Relaxed surfaces of MnInPd2 (Fm-3m)

Miller indices refer to the conventional cell with roughly a = 6.4 Å. A slab's termination, or an adsorbate's site, needn't be the most stable one. Unless it was free, the lattice is the bulk crystal's, which may come from another functional.

A (110) slab with O added as an adsorbate (In8Mn8OPd16, net moment 35.1 μB), relaxed in RPBE with the first 16 atoms held:
33
Lattice="4.5849 6.484 0 -4.5849 6.484 0 0 0 21.2173" pbc="T T F"
In 0 3.242 5.714
In 0 9.726 5.714
Mn 0 0 5.994
Pd -2.292 4.826 6.045
Pd 2.292 4.826 6.045
Mn 0 6.484 5.994
Pd -2.292 8.142 6.045
Pd 2.292 8.142 6.045
Pd 0 1.657 8.193
Mn -2.292 3.242 8.229
Mn 2.292 3.242 8.229
Pd 0 4.827 8.193
In -2.292 6.484 8.231
In 2.292 6.484 8.231
Pd 0 8.141 8.193
Pd 0 11.311 8.193
In -0.017 3.242 10.485
Pd -2.295 4.893 10.526
Pd 2.275 4.867 10.508
Mn 0 6.486 10.491
Pd -2.31 8.101 10.508
Pd 2.29 8.075 10.526
In 0.01 9.726 10.49
Mn 0 12.966 10.491
Pd -0.06 1.533 12.681
Mn 2.279 3.242 12.715
Pd -0.06 4.951 12.681
Pd -0.061 8.069 12.664
Pd -0.061 11.383 12.664
Mn 2.206 9.726 12.782
In 2.22 6.446 12.961
In -2.365 6.522 12.961
O -1.023 3.242 13.9

A (110) slab with O added as an adsorbate (In8Mn8OPd16, net moment 35.5 μB), relaxed in RPBE with the first 16 atoms held:
33
Lattice="4.5849 6.484 0 -4.5849 6.484 0 0 0 21.2173" pbc="T T F"
In 0 3.242 5.714
In 0 9.726 5.714
Mn 0 0 5.994
Pd -2.292 4.826 6.045
Pd 2.292 4.826 6.045
Mn 0 6.484 5.994
Pd -2.292 8.142 6.045
Pd 2.292 8.142 6.045
Pd 0 1.657 8.193
Mn -2.292 3.242 8.229
Mn 2.292 3.242 8.229
Pd 0 4.827 8.193
In -2.292 6.484 8.231
In 2.292 6.484 8.231
Pd 0 8.141 8.193
Pd 0 11.311 8.193
In -0.077 3.245 10.476
Pd -2.365 4.88 10.538
Pd 2.205 4.92 10.515
Mn -0.098 6.461 10.5
Mn 4.506 6.494 10.457
Pd -2.382 8.089 10.539
Pd 2.179 8.053 10.54
In -0.107 9.733 10.483
Pd -0.182 1.571 12.638
Pd -0.167 8.06 12.648
Pd -0.115 11.437 12.626
Pd -0.34 4.828 12.709
Mn 2.076 9.716 12.72
Mn 2.115 3.279 12.799
In -2.478 6.532 12.987
In 2.138 6.532 13.082
O 1.513 4.608 13.93
